Relaxed crystal structures

Ti4TaN5 (Immm), relaxed in r2SCAN:
{"group": "Immm", "cell": {"a": 3.019, "b": 4.262, "c": 15.124}, "sites": [["Ta", "2a", 0, 0, 0], ["Ti", "4i", 0, 0, 0.2014], ["Ti", "4i", 0, 0, 0.3974], ["N", "2d", 0.5, 0, 0.5], ["N", "4j", 0.5, 0, 0.1026], ["N", "4j", 0.5, 0, 0.2996]]}

ScTi2Si6 (Cmcm), relaxed in r2SCAN:
{"group": "Cmcm", "cell": {"a": 10.816, "b": 13.891, "c": 3.586}, "sites": [["Sc", "4c", 0, 0.0999, 0.25], ["Ti", "8g", 0.3378, 0.1042, 0.25], ["Si", "4c", 0, 0.7489, 0.25], ["Si", "8g", 0.3322, 0.7508, 0.25], ["Si", "4c", 0, 0.443, 0.25], ["Si", "8g", 0.3218, 0.4444, 0.25]]}

Mg4Ti3N4 (P-3m1), relaxed in r2SCAN:
{"group": "P-3m1", "cell": {"a": 3.036, "c": 17.52}, "sites": [["Ti", "1a", 0, 0, 0], ["Ti", "2d", "1/3", "2/3", 0.8628], ["N", "2d", "1/3", "2/3", 0.0696], ["N", "2c", 0, 0, 0.2058], ["Mg", "2d", "1/3", "2/3", 0.2748], ["Mg", "2d", "1/3", "2/3", 0.5737]]}

Mg2Ti5N4 (P-3m1), relaxed in r2SCAN:
{"group": "P-3m1", "cell": {"a": 3.023, "c": 17.085}, "sites": [["Ti", "1a", 0, 0, 0], ["Ti", "2d", "1/3", "2/3", 0.8577], ["N", "2d", "1/3", "2/3", 0.07], ["N", "2c", 0, 0, 0.215], ["Ti", "2d", "1/3", "2/3", 0.2776], ["Mg", "2d", "1/3", "2/3", 0.5772]]}

Be2Ti3N4 (R-3m), relaxed in r2SCAN:
{"group": "R-3m", "cell": {"a": 2.95, "c": 30.385}, "sites": [["Ti", "3a", 0, 0, 0], ["Ti", "6c", 0, 0, 0.4128], ["N", "6c", 0, 0, 0.2928], ["N", "6c", 0, 0, 0.1301], ["Be", "6c", 0, 0, 0.1892]]}

Mg2Ti9N10 (P-3m1), relaxed in r2SCAN:
{"group": "P-3m1", "cell": {"a": 3.002, "c": 27.057}, "sites": [["Ti", "1a", 0, 0, 0], ["Ti", "2d", "1/3", "2/3", 0.91], ["Ti", "2d", "1/3", "2/3", 0.18], ["Ti", "2c", 0, 0, 0.2704], ["Ti", "2d", "1/3", "2/3", 0.6401], ["N", "2d", "1/3", "2/3", 0.0451], ["N", "2c", 0, 0, 0.1351], ["N", "2d", "1/3", "2/3", 0.7751], ["N", "2d", "1/3", "2/3", 0.3153], ["N", "2c", 0, 0, 0.404], ["Mg", "2d", "1/3", "2/3", 0.4498]]}

Al2Ti3N4 (P-3m1), relaxed in r2SCAN:
{"group": "P-3m1", "cell": {"a": 2.963, "c": 11.903}, "sites": [["Ti", "1a", 0, 0, 0], ["Ti", "2d", "1/3", "2/3", 0.7979], ["N", "2d", "1/3", "2/3", 0.1038], ["N", "2c", 0, 0, 0.3204], ["Al", "2d", "1/3", "2/3", 0.4052]]}

Mg3Ti2N4 (P-3m1), relaxed in r2SCAN:
{"group": "P-3m1", "cell": {"a": 3.023, "c": 12.526}, "sites": [["Mg", "1a", 0, 0, 0], ["Ti", "2d", "1/3", "2/3", 0.8034], ["N", "2d", "1/3", "2/3", 0.107], ["N", "2c", 0, 0, 0.2927], ["Mg", "2d", "1/3", "2/3", 0.3906]]}

Mg4Ti3N6 (R-3m), relaxed in r2SCAN:
{"group": "R-3m", "cell": {"a": 3.018, "c": 52.485}, "sites": [["Ti", "3a", 0, 0, 0], ["Ti", "6c", 0, 0, 0.2391], ["Mg", "6c", 0, 0, 0.3803], ["Mg", "6c", 0, 0, 0.1407], ["N", "6c", 0, 0, 0.3115], ["N", "6c", 0, 0, 0.073], ["N", "6c", 0, 0, 0.4505]]}

Mg4Ti3N6 (R3), relaxed in r2SCAN:
{"group": "R3", "cell": {"a": 8, "c": 7.481}, "sites": [["Mg", "3a", 0, 0, 0], ["Mg", "9b", 0.2434, 0.2004, 0.3278], ["Ti", "9b", 0.7476, 0.7932, 0.6757], ["N", "9b", 0.4186, 0.1267, 0.5039], ["N", "9b", 0.5743, 0.8476, 0.4937]]}
